Relaxed structures from a DFT study of F on Se's site in free-standing monolayer PdSe2 (pentagonal)

They can include metastable forms and reference structures, such as a clean host or a free molecule. Learned potentials proposed many of the starting structures, and made any amorphous part.

A slab (FPd24Se47, charge -1), relaxed in HSE06:
72
Lattice="17.0428 11.6918 0 -17.0428 11.6918 0 0 0 17" pbc="T T F"
Se -1.486 1.518 7.467
Se -2.918 4.348 7.767
Se -1.241 7.256 7.88
Se -14.179 10.058 7.935
Se -8.542 10.158 7.948
Se -2.853 10.194 7.922
Se 2.775 4.258 8.026
Se -6.935 7.243 7.953
Se 4.411 7.217 8.023
Se 10.109 7.269 8
Se 2.833 10.145 8.034
Se 14.368 10.273 8
Se -12.735 13.052 8.001
Se -6.95 13.109 7.964
Se -1.226 13.121 7.985
Se -8.539 16.013 7.986
Se 2.854 15.98 8.028
Se 8.496 15.993 7.998
Se -2.804 16.067 7.989
Se 4.473 18.876 7.998
Se 8.528 10.166 8.066
Se 4.444 13.059 8.059
Se 10.12 13.055 8.056
Se -1.179 19.052 8.11
Pd -0.722 3.622 8.447
Pd -3.469 6.568 8.597
Pd -14.889 12.269 8.645
Pd 13.576 12.457 8.65
Pd -9.135 6.54 8.736
Pd 2.175 6.509 8.727
Pd 7.889 6.538 8.742
Pd -11.962 9.429 8.694
Pd -6.31 9.486 8.667
Pd -0.645 9.477 8.669
Pd -9.175 12.391 8.678
Pd -3.459 12.426 8.669
Pd -6.303 15.341 8.696
Pd -0.608 15.346 8.749
Pd 10.732 15.317 8.693
Pd -3.417 18.307 8.733
Pd 4.991 3.583 8.753
Pd 5.048 9.444 8.778
Pd 10.773 9.495 8.75
Pd 2.211 12.379 8.768
Pd 7.898 12.384 8.805
Pd 5.069 15.292 8.784
Pd 2.258 18.216 8.775
Pd -0.489 21.21 8.824
Se 1.398 2.792 9.304
Se -4.051 3.002 9.348
Se -0.066 5.811 9.348
F 0.368 23.071 9.284
Se -5.654 5.853 9.385
Se 1.542 8.741 9.447
Se -4.088 8.802 9.388
Se -11.398 11.677 9.411
Se -5.678 11.714 9.397
Se -9.797 14.606 9.43
Se -4.077 14.657 9.414
Se -5.649 17.575 9.42
Se -4.008 20.555 9.414
Se 5.661 5.817 9.464
Se -9.741 8.781 9.459
Se 7.273 8.758 9.508
Se -0.024 11.698 9.455
Se 5.675 11.672 9.533
Se 11.402 11.709 9.53
Se 1.597 14.615 9.499
Se 7.294 14.624 9.516
Se 5.703 17.527 9.503
Se 0.031 17.568 9.525
Se 1.697 20.447 9.528

A slab (FPd24Se47, charge -2, net moment 1 μB), relaxed in HSE06:
72
Lattice="17.0428 11.6918 0 -17.0428 11.6918 0 0 0 17" pbc="T T F"
Se -1.464 1.491 7.404
Se -2.953 4.368 7.626
Se -1.253 7.281 7.759
Se 2.785 4.258 7.94
Se -6.951 7.256 7.939
Se -2.862 10.205 7.869
Se -6.928 13.115 7.93
Se 4.434 7.231 7.963
Se 10.13 7.269 7.96
Se -14.203 9.997 7.968
Se -8.546 10.151 7.971
Se 2.844 10.159 7.985
Se 8.537 10.173 8.019
Se 14.399 10.265 7.994
Se -12.692 13.064 7.992
Se -1.222 13.123 7.964
Se 10.12 13.061 8.014
Se -8.529 16.011 7.964
Se 8.483 16.001 8.001
Se -2.794 16.063 7.997
Se 4.448 13.072 8.08
Se 2.861 15.971 8.088
Se 4.444 18.882 8.122
Se -1.172 19.019 8.135
Pd -0.747 3.649 8.295
Pd -3.473 6.578 8.498
Pd 2.189 6.516 8.618
Pd -0.649 9.482 8.588
Pd -14.903 12.271 8.602
Pd -3.454 12.427 8.646
Pd 13.586 12.46 8.584
Pd 10.734 15.322 8.642
Pd 5.018 3.595 8.696
Pd 7.906 6.548 8.699
Pd -6.305 9.489 8.656
Pd 5.055 9.452 8.734
Pd 10.781 9.499 8.704
Pd -9.149 12.392 8.675
Pd -6.292 15.343 8.676
Pd -3.419 18.297 8.731
Pd -9.133 6.541 8.764
Pd -11.962 9.437 8.759
Pd 2.214 12.374 8.764
Pd 7.908 12.385 8.783
Pd -0.608 15.332 8.773
Pd 5.081 15.286 8.835
Pd 2.233 18.187 8.871
Pd -0.496 21.17 8.885
Se 1.343 2.826 9.187
Se -4.033 3.016 9.241
Se -0.062 5.807 9.193
Se -5.637 5.854 9.328
Se -4.072 8.799 9.341
Se 5.677 5.839 9.413
Se 1.537 8.734 9.357
Se -11.368 11.701 9.405
Se -5.671 11.719 9.375
Se -0.028 11.681 9.418
Se -9.789 14.618 9.417
Se -4.075 14.651 9.411
Se -5.657 17.578 9.409
Se -4.009 20.555 9.386
F 0.274 22.985 9.395
Se -9.73 8.785 9.503
Se 7.28 8.762 9.456
Se 5.691 11.665 9.521
Se 11.417 11.715 9.476
Se 1.594 14.592 9.532
Se 7.315 14.615 9.53
Se -0.004 17.542 9.588
Se 5.728 17.513 9.571
Se 1.697 20.426 9.596

A slab (FPd24Se47, charge +1), relaxed in rev-vdW-DF2:
72
Lattice="17.0348 11.7633 0 -17.0348 11.7633 0 0 0 18" pbc="T T F"
Se -1.336 1.464 8.095
Se -14.161 10.191 8.106
Se -2.911 4.369 8.226
Se 14.153 10.212 8.235
Se 2.816 4.34 8.298
Se -6.917 7.293 8.325
Se -1.238 7.296 8.283
Se 4.429 7.287 8.342
Se -8.532 10.228 8.329
Se 8.5 10.22 8.349
Se -2.846 10.251 8.327
Se -12.643 13.149 8.344
Se 10.112 13.176 8.318
Se -8.54 16.108 8.344
Se -2.845 16.134 8.34
Se 4.478 19.011 8.264
Se -1.219 19.1 8.337
Se 10.111 7.295 8.352
Se 2.825 10.23 8.363
Se -6.935 13.178 8.355
Se -1.232 13.194 8.365
Se 4.439 13.164 8.363
Se 2.832 16.106 8.355
Se 8.501 16.107 8.351
Pd -14.865 12.428 8.839
Pd -0.658 3.562 8.931
Pd -0.603 21.337 8.896
Pd -11.978 9.506 9.015
Pd 13.642 12.475 9.043
F 0.129 23.418 9.036
Pd 5.015 3.624 9.113
Pd -9.139 6.587 9.11
Pd -3.453 6.592 9.082
Pd 2.194 6.565 9.084
Pd 7.885 6.581 9.12
Pd -6.304 9.533 9.101
Pd -0.626 9.525 9.094
Pd 5.051 9.522 9.128
Pd 10.738 9.535 9.109
Pd -9.17 12.467 9.099
Pd -3.466 12.488 9.112
Pd 2.21 12.47 9.139
Pd 7.898 12.464 9.117
Pd -6.307 15.417 9.113
Pd -0.62 15.443 9.123
Pd 5.058 15.405 9.128
Pd 10.737 15.41 9.096
Pd -3.444 18.383 9.114
Pd 2.238 18.373 9.06
Se 1.559 2.854 9.739
Se 1.607 20.661 9.694
Se -4.057 2.945 9.799
Se -0.037 5.822 9.778
Se -4.071 8.833 9.848
Se -11.396 11.727 9.85
Se 11.382 11.781 9.825
Se -5.683 5.896 9.862
Se 5.653 5.868 9.869
Se -9.771 8.827 9.861
Se 1.589 8.805 9.878
Se 7.278 8.821 9.898
Se -5.694 11.775 9.88
Se -0.018 11.764 9.896
Se 5.673 11.762 9.898
Se -9.78 14.701 9.876
Se -4.076 14.729 9.881
Se 1.599 14.72 9.905
Se 7.283 14.702 9.898
Se -5.672 17.66 9.872
Se 0.023 17.697 9.876
Se 5.665 17.654 9.873
Se -4.055 20.625 9.864

A slab (FPd24Se47, net moment 1 μB), relaxed in rev-vdW-DF2:
72
Lattice="17.0348 11.7633 0 -17.0348 11.7633 0 0 0 18" pbc="T T F"
Se -1.379 1.515 8
Se -2.923 4.404 8.23
Se -14.171 10.151 8.232
Se 14.254 10.258 8.343
Se 2.782 4.317 8.414
Se -6.92 7.298 8.386
Se -1.243 7.315 8.354
Se 4.411 7.274 8.443
Se 10.114 7.307 8.429
Se -8.531 10.227 8.381
Se -2.853 10.257 8.406
Se -12.69 13.144 8.395
Se -6.932 13.186 8.416
Se 10.123 13.164 8.415
Se -8.538 16.11 8.413
Se -2.822 16.147 8.43
Se 2.839 16.087 8.442
Se 8.498 16.103 8.414
Se 4.48 18.995 8.358
Se 2.822 10.218 8.466
Se 8.515 10.223 8.45
Se 4.442 13.15 8.462
Se -1.225 13.196 8.454
Se -1.187 19.122 8.463
Pd -0.699 3.629 8.931
Pd -14.875 12.373 8.975
Pd -3.472 6.614 9.113
Pd -11.967 9.491 9.09
Pd -9.17 12.464 9.144
Pd 13.621 12.507 9.062
Pd 10.736 15.414 9.148
Pd -0.534 21.323 9.096
Pd 4.994 3.61 9.19
Pd -9.135 6.584 9.177
Pd 2.176 6.555 9.19
Pd 7.887 6.577 9.194
Pd -6.305 9.539 9.161
Pd -0.635 9.535 9.181
Pd 5.049 9.509 9.224
Pd 10.761 9.545 9.185
Pd -3.463 12.495 9.185
Pd 2.213 12.46 9.238
Pd 7.904 12.46 9.216
Pd -6.304 15.426 9.18
Pd -0.609 15.438 9.221
Pd 5.065 15.391 9.216
Pd 2.253 18.345 9.176
Pd -3.425 18.397 9.192
F 0.244 23.291 9.421
Se 1.456 2.814 9.784
Se -4.039 2.98 9.829
Se -0.068 5.83 9.86
Se -5.68 5.892 9.91
Se 5.655 5.851 9.946
Se -9.756 8.827 9.927
Se -4.08 8.841 9.933
Se -11.4 11.73 9.887
Se -5.693 11.777 9.94
Se 11.407 11.786 9.931
Se -9.792 14.689 9.924
Se -4.076 14.735 9.95
Se -5.659 17.669 9.934
Se 1.663 20.614 9.871
Se -4.022 20.651 9.915
Se 1.569 8.795 9.971
Se 7.28 8.81 9.981
Se 5.68 11.748 9.992
Se -0.02 11.765 9.99
Se 1.609 14.708 10
Se 7.296 14.703 9.979
Se 5.68 17.64 9.957
Se 0.033 17.68 9.99

A slab (FPd24Se47, charge -1), relaxed in rev-vdW-DF2:
72
Lattice="17.0348 11.7633 0 -17.0348 11.7633 0 0 0 18" pbc="T T F"
Se -1.451 1.507 7.942
Se -2.92 4.368 8.218
Se -1.234 7.305 8.307
Se -2.847 10.26 8.341
Se -6.924 7.287 8.38
Se 10.112 7.325 8.417
Se -14.188 10.123 8.354
Se -8.541 10.219 8.352
Se 14.371 10.355 8.421
Se -12.729 13.138 8.419
Se -6.937 13.194 8.357
Se -1.205 13.206 8.426
Se -8.539 16.121 8.391
Se 8.488 16.092 8.442
Se -2.79 16.169 8.41
Se 4.473 18.989 8.433
Se 2.767 4.297 8.465
Se 4.407 7.271 8.473
Se 2.826 10.213 8.498
Se 8.518 10.238 8.502
Se 4.448 13.145 8.527
Se 10.124 13.146 8.496
Se 2.845 16.082 8.498
Se -1.158 19.168 8.546
Pd -0.71 3.637 8.932
Pd -3.468 6.606 9.059
Pd -11.957 9.485 9.142
Pd -6.306 9.543 9.111
Pd -0.643 9.531 9.142
Pd -14.886 12.35 9.081
Pd -9.166 12.462 9.109
Pd -3.453 12.5 9.118
Pd 13.581 12.531 9.141
Pd -6.298 15.432 9.128
Pd 4.991 3.602 9.205
Pd 2.169 6.548 9.213
Pd -9.129 6.58 9.2
Pd 7.89 6.578 9.194
Pd 10.772 9.553 9.204
Pd -0.6 15.437 9.233
Pd 10.729 15.412 9.174
Pd -3.408 18.411 9.181
Pd 5.048 9.501 9.266
Pd 2.21 12.453 9.27
Pd 7.897 12.461 9.285
Pd 5.069 15.386 9.279
Pd 2.258 18.329 9.265
Pd -0.491 21.334 9.284
Se 1.4 2.796 9.807
Se -0.087 5.831 9.85
F 0.335 23.237 9.757
Se -4.038 3.013 9.875
Se -5.655 5.888 9.894
Se -9.729 8.833 9.94
Se -4.078 8.85 9.871
Se -11.387 11.737 9.887
Se -5.682 11.78 9.866
Se -9.781 14.683 9.9
Se -4.07 14.736 9.889
Se -5.649 17.671 9.894
Se -3.998 20.668 9.888
Se 5.662 5.839 9.957
Se 1.541 8.783 9.973
Se 7.282 8.799 10.01
Se -0.037 11.756 9.973
Se 11.408 11.772 10.026
Se 1.603 14.695 10.038
Se 7.304 14.708 10.035
Se 5.698 17.636 10.013
Se 0.027 17.665 10.049
Se 1.703 20.582 10.029
Se 5.675 11.735 10.058

A slab (FPd24Se47, charge -2, net moment 1 μB), relaxed in rev-vdW-DF2:
72
Lattice="17.0348 11.7633 0 -17.0348 11.7633 0 0 0 18" pbc="T T F"
Se -1.474 1.506 7.877
Se -2.947 4.382 8.161
Se -1.245 7.314 8.278
Se 2.773 4.297 8.441
Se -6.933 7.302 8.428
Se 10.125 7.32 8.447
Se -14.199 10.094 8.401
Se -8.539 10.221 8.44
Se -2.861 10.266 8.373
Se 14.381 10.352 8.421
Se -6.917 13.196 8.41
Se -8.531 16.117 8.44
Se 4.404 7.284 8.498
Se 2.82 10.217 8.524
Se 8.52 10.24 8.516
Se -12.718 13.138 8.455
Se -1.216 13.207 8.468
Se 10.118 13.151 8.499
Se 8.476 16.1 8.488
Se -2.797 16.161 8.469
Se 4.455 18.987 8.543
Se 4.446 13.153 8.589
Se 2.844 16.077 8.589
Se -1.171 19.145 8.608
Pd -0.733 3.639 8.852
Pd -3.471 6.61 9.048
Pd -14.889 12.351 9.079
Pd 13.575 12.532 9.112
Pd 4.998 3.605 9.212
Pd 2.163 6.542 9.197
Pd 7.897 6.583 9.218
Pd -11.957 9.491 9.219
Pd -6.301 9.544 9.182
Pd -0.653 9.526 9.15
Pd 10.774 9.555 9.216
Pd -9.154 12.471 9.172
Pd -3.456 12.498 9.173
Pd -6.291 15.434 9.188
Pd 10.728 15.415 9.178
Pd -3.422 18.401 9.234
Pd -9.129 6.582 9.265
Pd 5.042 9.51 9.293
Pd 2.205 12.451 9.317
Pd 7.902 12.461 9.316
Pd -0.611 15.427 9.299
Pd -0.504 21.322 9.321
Pd 5.075 15.381 9.357
Pd 2.237 18.316 9.359
Se 1.365 2.799 9.748
Se -4.029 3.016 9.839
Se -0.098 5.811 9.798
F 0.314 23.235 9.773
Se -5.645 5.883 9.906
Se -4.065 8.842 9.91
Se -11.38 11.75 9.923
Se -5.68 11.783 9.936
Se -3.998 20.674 9.899
Se 5.67 5.843 9.967
Se -9.727 8.832 10.023
Se 1.532 8.768 9.979
Se 7.282 8.802 10.022
Se -0.047 11.74 9.999
Se 11.416 11.777 10.022
Se -9.784 14.699 9.955
Se -4.071 14.732 9.96
Se -5.663 17.675 9.961
Se 5.684 11.733 10.095
Se 1.592 14.684 10.111
Se 7.317 14.704 10.088
Se 5.71 17.625 10.092
Se 0.002 17.651 10.123
Se 1.694 20.586 10.091
